Relaxed structures: V3Ag2SbS6

One point defect at a time was put into V3Ag2SbS6: V vacancy; Sb-on-Ag antisite. The perfect cell has 36 atoms. Its lattice was held, and the atoms relaxed.

V3Ag2SbS6 (P-62m), relaxed in r2SCAN:
{"group": "P-62m", "cell": {"a": 5.481, "c": 8.116}, "sites": [["Ag", "2c", "1/3", "2/3", 0], ["S", "2e", 0, 0, 0.3272], ["S", "4h", "1/3", "2/3", 0.3189], ["Sb", "1a", 0, 0, 0], ["V", "3g", 0, 0.6605, 0.5]]}

V3Ag2SbS6 (P-62m), relaxed in PBEsol:
{"group": "P-62m", "cell": {"a": 5.389, "c": 8.012}, "sites": [["Ag", "2c", "1/3", "2/3", 0], ["S", "2e", 0, 0, 0.3266], ["S", "4h", "1/3", "2/3", 0.3153], ["Sb", "1a", 0, 0, 0], ["V", "3g", 0, 0.6593, 0.5]]}

V3Ag2SbS6 (P-62m), relaxed in r2SCAN+D3(BJ)-ATM:
{"group": "P-62m", "cell": {"a": 5.451, "c": 8.084}, "sites": [["Ag", "2c", "1/3", "2/3", 0], ["S", "2e", 0, 0, 0.3267], ["S", "4h", "1/3", "2/3", 0.3179], ["Sb", "1a", 0, 0, 0], ["V", "3g", 0, 0.6604, 0.5]]}

A neutral V vacancy in V3Ag2SbS6 (P-62m), 36-atom cell, relaxed in r2SCAN:
35
Lattice="-8.2217 4.7468 0 0 -9.4935 0 5.4811 0 8.1163" pbc="T T T"
Sb -2.771 -4.747 0.016
Ag -5.349 -2.982 0.046
Ag -8.146 -1.583 0.022
Ag -8.146 1.583 0.022
Ag -5.349 2.982 0.046
Sb -0.081 0 0.119
S -2.758 -1.582 2.542
S -2.758 1.582 2.542
S -0.017 -6.328 2.618
S -0.017 -3.165 2.618
S -5.486 -3.123 2.593
S -5.507 0 2.649
S -5.486 3.123 2.593
S -2.78 -4.747 2.66
S -0.078 0 2.666
V -3.632 0 4.039
V 1.823 -6.333 4.065
V -0.91 -4.747 4.078
V 1.823 -3.16 4.065
V -3.681 -3.094 4.052
V -0.996 -1.609 4.058
V -0.996 1.609 4.058
V -3.681 3.094 4.052
S -0.058 0 5.436
S 2.752 -7.879 5.517
S -0.015 -6.344 5.55
S -2.8 -4.747 5.458
S 2.735 -4.747 5.471
S -0.015 -3.15 5.55
S -2.764 -1.572 5.531
S 2.752 -1.615 5.517
S -2.764 1.572 5.531
Sb -0.132 0 7.977
Ag 2.934 -7.751 8.052
Ag 2.934 -1.742 8.052

A neutral V vacancy in V3Ag2SbS6 (P-62m), 36-atom cell, relaxed in PBEsol:
35
Lattice="-8.0835 4.667 0 0 -9.3341 0 5.389 0 8.0118" pbc="T T T"
Ag 0.006 -6.219 0.015
Ag 0.006 -3.115 0.015
Ag -5.33 -2.993 0.045
Ag -5.33 2.993 0.045
Sb 0.014 0 0.099
S -0.009 -6.219 2.547
S -0.009 -3.115 2.547
S -2.702 -1.558 2.483
S -2.702 1.558 2.483
S -2.71 -4.667 2.619
S -5.4 -3.111 2.551
S -5.404 0 2.597
S -0.031 0 2.645
S -5.4 3.111 2.551
V 1.784 -6.238 4.008
V -0.878 -4.667 4.027
V -3.606 -3.051 4.003
V 1.784 -3.096 4.008
V -0.961 -1.596 4.008
V -3.552 0 3.986
V -0.961 1.596 4.008
V -3.606 3.051 4.003
S -2.735 -4.667 5.41
S 2.701 -4.667 5.4
S -0.019 0 5.359
S 2.694 -7.782 5.455
S -0.006 -6.234 5.506
S -0.006 -3.1 5.506
S 2.694 -1.552 5.455
S -2.708 -1.546 5.494
S -2.708 1.546 5.494
Sb -0.018 0 7.911
Ag 2.774 -7.688 7.953
Sb 2.693 -4.667 8.011
Ag 2.774 -1.647 7.953

A neutral V vacancy in V3Ag2SbS6 (P-62m), 36-atom cell, relaxed in r2SCAN+D3(BJ)-ATM:
35
Lattice="-8.1762 4.7205 0 0 -9.441 0 5.4508 0 8.0838" pbc="T T T"
Sb -2.743 -4.721 0.012
Ag -5.347 -2.994 0.044
Ag -8.122 -1.57 0.02
Ag -8.122 1.57 0.02
Ag -5.347 2.994 0.044
Sb -0.037 0 0.111
S -2.741 -1.573 2.525
S -2.741 1.573 2.525
S -0.014 -6.293 2.598
S -2.759 -4.721 2.646
S -5.458 -3.118 2.58
S -0.014 -3.148 2.598
S -5.474 0 2.63
S -5.458 3.118 2.58
S -0.061 0 2.655
V 1.813 -6.301 4.047
V -3.658 -3.079 4.037
V 1.813 -3.14 4.047
V -0.985 -1.6 4.042
V -3.609 0 4.023
V -0.985 1.6 4.042
V -3.658 3.079 4.037
V -0.901 -4.721 4.062
S -2.78 -4.721 5.445
S -0.045 0 5.417
S 2.733 -7.847 5.497
S -0.012 -6.308 5.533
S 2.723 -4.721 5.452
S -0.012 -3.133 5.533
S -2.746 -1.563 5.518
S 2.733 -1.594 5.497
S -2.746 1.563 5.518
Ag 2.877 -7.739 8.022
Ag 2.877 -1.702 8.022
Sb -0.083 0 7.957

A neutral Sb-on-Ag antisite in V3Ag2SbS6 (P-62m), 36-atom cell, relaxed in r2SCAN:
{"group": "R3", "cell": {"a": 9.494, "c": 24.349}, "sites": [["Ag", "3a", 0, 0, 0.6667], ["Ag", "3a", 0, 0, 0.9999], ["Ag", "9b", 0.0005, 0.3297, 0.3333], ["S", "3a", 0, 0, 0.1057], ["S", "3a", 0, 0, 0.2241], ["S", "3a", 0, 0, 0.4427], ["S", "3a", 0, 0, 0.5606], ["S", "3a", 0, 0, 0.7729], ["S", "3a", 0, 0, 0.894], ["S", "9b", 0.0001, 0.6666, 0.5578], ["S", "9b", 0.0001, 0.6658, 0.1089], ["S", "9b", 0.0008, 0.334, 0.5606], ["S", "9b", 0.0014, 0.3345, 0.4394], ["Sb", "3a", 0, 0, 0.3334], ["Sb", "9b", 0.0017, 0.6606, 0.3333], ["V", "9b", 0.2181, 0.4436, 0.1673], ["V", "9b", 0.2193, 0.4446, 0.8327], ["V", "9b", 0.2196, 0.1067, 0.8334]]}

A neutral Sb-on-Ag antisite in V3Ag2SbS6 (P-62m), 36-atom cell, relaxed in PBEsol:
{"group": "R3", "cell": {"a": 9.334, "c": 24.036}, "sites": [["Ag", "3a", 0, 0, 0.6668], ["Ag", "3a", 0, 0, 0.9998], ["Ag", "9b", 0.0076, 0.3409, 0], ["S", "3a", 0, 0, 0.1045], ["S", "3a", 0, 0, 0.2245], ["S", "3a", 0, 0, 0.4424], ["S", "3a", 0, 0, 0.5619], ["S", "3a", 0, 0, 0.7718], ["S", "3a", 0, 0, 0.895], ["S", "9b", 0.0001, 0.6657, 0.1086], ["S", "9b", 0.0001, 0.6673, 0.8914], ["S", "9b", 0.0003, 0.3328, 0.8951], ["S", "9b", 0.0013, 0.3339, 0.4382], ["Sb", "3a", 0, 0, 0.3334], ["Sb", "9b", 0.0013, 0.6544, 0.3333], ["V", "9b", 0.2179, 0.4439, 0.1675], ["V", "9b", 0.2188, 0.4447, 0.8325], ["V", "9b", 0.2193, 0.1058, 0.8333]]}

A neutral Sb-on-Ag antisite in V3Ag2SbS6 (P-62m), 36-atom cell, relaxed in r2SCAN+D3(BJ)-ATM:
{"group": "R3", "cell": {"a": 9.441, "c": 24.252}, "sites": [["Ag", "3a", 0, 0, 0.6667], ["Ag", "3a", 0, 0, 0.9999], ["Ag", "9b", 0.0038, 0.3368, 0], ["S", "3a", 0, 0, 0.1054], ["S", "3a", 0, 0, 0.2243], ["S", "3a", 0, 0, 0.4425], ["S", "3a", 0, 0, 0.5609], ["S", "3a", 0, 0, 0.7726], ["S", "3a", 0, 0, 0.8943], ["S", "9b", 0.0001, 0.6669, 0.8913], ["S", "9b", 0.0001, 0.6659, 0.1087], ["S", "9b", 0.0008, 0.334, 0.561], ["S", "9b", 0.0013, 0.3344, 0.4391], ["Sb", "3a", 0, 0, 0.3334], ["Sb", "9b", 0.0016, 0.6597, 0.3333], ["V", "9b", 0.2181, 0.4437, 0.1673], ["V", "9b", 0.2192, 0.4446, 0.8327], ["V", "9b", 0.2195, 0.1066, 0.8334]]}
